Relaxed structures: Fm-3m LiCl(100) on Fm-3m MgS(100)

5 cells of LiCl(100) on 5 of MgS(100), with [03-1] along [01-3]; the film is strained by +1.9% and +1.9% in the plane and −1.1% along its normal. The learned potential PET-MAD placed the film on the substrate, for up to three pairs of terminations. DFT then relaxed up to 6 Å on each side of the interface, with the rest of the substrate held and the rest of the film rigid, and the same atoms of each slab alone.

The interface (40 Cl, 40 Li, 35 Mg and 35 S atoms), relaxed in r2SCAN+rVV10:
150
Lattice="3.6629 7.3259 0 -7.3259 3.6629 0 0 0 50.4" pbc="T T F"
S -1.833 1.828 6.954
S -5.496 5.491 6.954
S -1.833 5.491 6.954
S 1.83 5.491 6.954
S -1.833 9.153 6.954
Mg -3.666 3.662 7.137
Mg -0.003 3.662 7.137
Mg -3.666 7.325 7.137
Mg -0.003 7.325 7.137
Mg 3.66 7.325 7.137
Mg -1.832 1.831 9.565
S -3.664 3.66 9.645
S -0.001 3.66 9.645
Mg -5.495 5.494 9.565
Mg -1.832 5.494 9.565
Mg 1.831 5.494 9.565
S -3.664 7.323 9.645
S -0.001 7.323 9.645
Mg -1.832 9.156 9.565
S -3.664 10.986 9.645
Mg 0 0 12.209
S -1.832 1.831 12.209
Mg -3.663 3.663 12.209
Mg 0 3.663 12.209
S -5.494 5.494 12.209
S -1.832 5.494 12.209
S 1.831 5.494 12.209
Mg -3.663 7.326 12.209
Mg 0 7.326 12.209
S -1.832 9.157 12.209
S 0 0 14.799
Mg -1.832 1.831 14.799
S -3.663 3.663 14.799
S 0 3.663 14.799
Mg -5.494 5.494 14.799
Mg -1.832 5.494 14.799
Mg 1.831 5.494 14.799
S -3.663 7.326 14.799
S 0 7.326 14.799
Mg -1.832 9.157 14.799
Mg 0 0 17.389
S -1.832 1.831 17.389
Mg -3.663 3.663 17.389
Mg 0 3.663 17.389
S -5.494 5.494 17.389
S -1.832 5.494 17.389
S 1.831 5.494 17.389
Mg -3.663 7.326 17.389
Mg 0 7.326 17.389
S -1.832 9.157 17.389
Mg -1.849 1.822 20.025
S 0.01 3.649 19.959
S -7.311 3.673 19.959
S -3.672 3.678 19.959
Mg -5.494 5.496 20.009
Mg -1.812 5.506 20.026
Mg 1.821 5.514 20.025
S -3.676 7.318 19.959
S 0.001 7.327 19.979
Mg -1.821 9.139 20.026
Mg -7.314 3.657 22.454
Mg -3.655 3.675 22.454
Mg -0.008 3.653 22.457
Mg -3.673 7.336 22.456
S -1.839 1.842 22.606
S -1.82 5.487 22.607
S 1.84 5.505 22.604
Mg 0.002 7.329 22.632
S -1.841 9.149 22.609
S -5.492 5.497 22.745
Cl 0.021 7.355 25.506
Li -5.474 5.529 25.663
Cl -0.66 2.329 25.868
Cl -5.923 3.019 25.874
Cl -2.962 5.083 25.881
Cl -5.014 8.043 25.875
Li -3.123 2.58 25.975
Li -0.497 4.829 25.971
Li 2.561 6.843 25.977
Li -2.516 7.88 25.97
Li -0.649 2.245 28.339
Li -5.841 3.03 28.341
Li -2.967 5.167 28.342
Li -5.1 8.037 28.341
Cl -3.278 2.554 28.368
Cl -0.336 4.85 28.368
Cl -5.473 5.534 28.401
Cl 2.539 7.007 28.367
Li 0.023 7.365 28.443
Cl -2.491 7.727 28.369
Cl -0.708 2.239 30.882
Li -3.272 2.606 30.882
Cl -5.836 2.972 30.882
Li -0.342 4.803 30.882
Cl -2.906 5.17 30.882
Li -5.47 5.536 30.882
Li 2.589 7.001 30.882
Cl 0.025 7.367 30.882
Li -2.54 7.734 30.882
Cl -5.104 8.1 30.882
Li -0.708 2.239 33.397
Cl -3.272 2.606 33.397
Li -5.836 2.972 33.397
Cl -0.342 4.803 33.397
Li -2.906 5.17 33.397
Cl -5.47 5.536 33.397
Cl 2.589 7.001 33.397
Li 0.025 7.367 33.397
Cl -2.54 7.734 33.397
Li -5.104 8.1 33.397
Cl -0.708 2.239 35.911
Li -3.272 2.606 35.911
Cl -5.836 2.972 35.911
Li -0.342 4.803 35.911
Cl -2.906 5.17 35.911
Li -5.47 5.536 35.911
Li 2.589 7.001 35.911
Cl 0.025 7.367 35.911
Li -2.54 7.734 35.911
Cl -5.104 8.1 35.911
Li -0.708 2.239 38.426
Cl -3.272 2.606 38.426
Li -5.836 2.972 38.426
Cl -0.342 4.803 38.426
Li -2.906 5.17 38.426
Cl -5.47 5.536 38.426
Cl 2.589 7.001 38.426
Li 0.025 7.367 38.426
Cl -2.54 7.734 38.426
Li -5.104 8.1 38.426
Cl -0.709 2.237 40.912
Cl -5.838 2.97 40.912
Cl -2.907 5.167 40.912
Cl 0.023 7.365 40.912
Cl -5.105 8.098 40.912
Li -3.26 2.613 40.976
Li -0.33 4.811 40.976
Li -5.458 5.543 40.976
Li 2.6 7.008 40.976
Li -2.528 7.741 40.976
Li -0.704 2.244 43.316
Li -5.832 2.976 43.316
Li -2.902 5.174 43.316
Li 0.028 7.372 43.316
Li -5.1 8.104 43.316
Cl -3.27 2.604 43.489
Cl -0.339 4.802 43.489
Cl -5.468 5.535 43.489
Cl 2.591 7 43.489
Cl -2.537 7.732 43.489

The strained slab of Fm-3m LiCl(100) alone (40 Cl and 40 Li atoms), relaxed in r2SCAN+rVV10:
80
Lattice="3.6629 7.3259 0 -7.3259 3.6629 0 0 0 30.72" pbc="T T F"
Cl -0.708 2.24 6.525
Cl -5.836 2.973 6.525
Cl -2.906 5.171 6.525
Cl 0.024 7.369 6.525
Cl -5.104 8.101 6.525
Li -3.272 2.609 6.699
Li -0.342 4.807 6.699
Li -5.47 5.54 6.699
Li 2.589 7.005 6.699
Li -2.539 7.738 6.699
Li -0.708 2.243 9.039
Li -5.836 2.975 9.039
Li -2.905 5.173 9.039
Li 0.025 7.371 9.039
Li -5.103 8.103 9.039
Cl -3.272 2.607 9.102
Cl -0.342 4.805 9.102
Cl -5.47 5.538 9.102
Cl 2.589 7.003 9.102
Cl -2.539 7.736 9.102
Cl -0.708 2.243 11.588
Li -3.272 2.609 11.588
Cl -5.836 2.975 11.588
Li -0.342 4.807 11.588
Cl -2.906 5.173 11.588
Li -5.47 5.54 11.588
Li 2.589 7.005 11.588
Cl 0.025 7.371 11.588
Li -2.54 7.737 11.588
Cl -5.104 8.104 11.588
Li -0.708 2.243 14.102
Cl -3.272 2.609 14.102
Li -5.836 2.975 14.102
Cl -0.342 4.807 14.102
Li -2.906 5.173 14.102
Cl -5.47 5.54 14.102
Cl 2.589 7.005 14.102
Li 0.025 7.371 14.102
Cl -2.54 7.737 14.102
Li -5.104 8.104 14.102
Cl -0.708 2.243 16.617
Li -3.272 2.609 16.617
Cl -5.836 2.975 16.617
Li -0.342 4.807 16.617
Cl -2.906 5.173 16.617
Li -5.47 5.54 16.617
Li 2.589 7.005 16.617
Cl 0.025 7.371 16.617
Li -2.54 7.737 16.617
Cl -5.104 8.104 16.617
Li -0.708 2.243 19.131
Cl -3.272 2.609 19.131
Li -5.836 2.975 19.131
Cl -0.342 4.807 19.131
Li -2.906 5.173 19.131
Cl -5.47 5.54 19.131
Cl 2.589 7.005 19.131
Li 0.025 7.371 19.131
Cl -2.54 7.737 19.131
Li -5.104 8.104 19.131
Cl -0.709 2.24 21.617
Cl -5.838 2.973 21.617
Cl -2.907 5.171 21.617
Cl 0.023 7.369 21.617
Cl -5.105 8.101 21.617
Li -3.26 2.616 21.681
Li -0.33 4.814 21.681
Li -5.458 5.547 21.681
Li 2.601 7.012 21.681
Li -2.528 7.744 21.681
Li -0.704 2.247 24.021
Li -5.832 2.98 24.021
Li -2.902 5.178 24.021
Li 0.028 7.375 24.021
Li -5.1 8.108 24.021
Cl -3.27 2.608 24.195
Cl -0.339 4.806 24.195
Cl -5.467 5.538 24.195
Cl 2.591 7.003 24.195
Cl -2.537 7.736 24.195
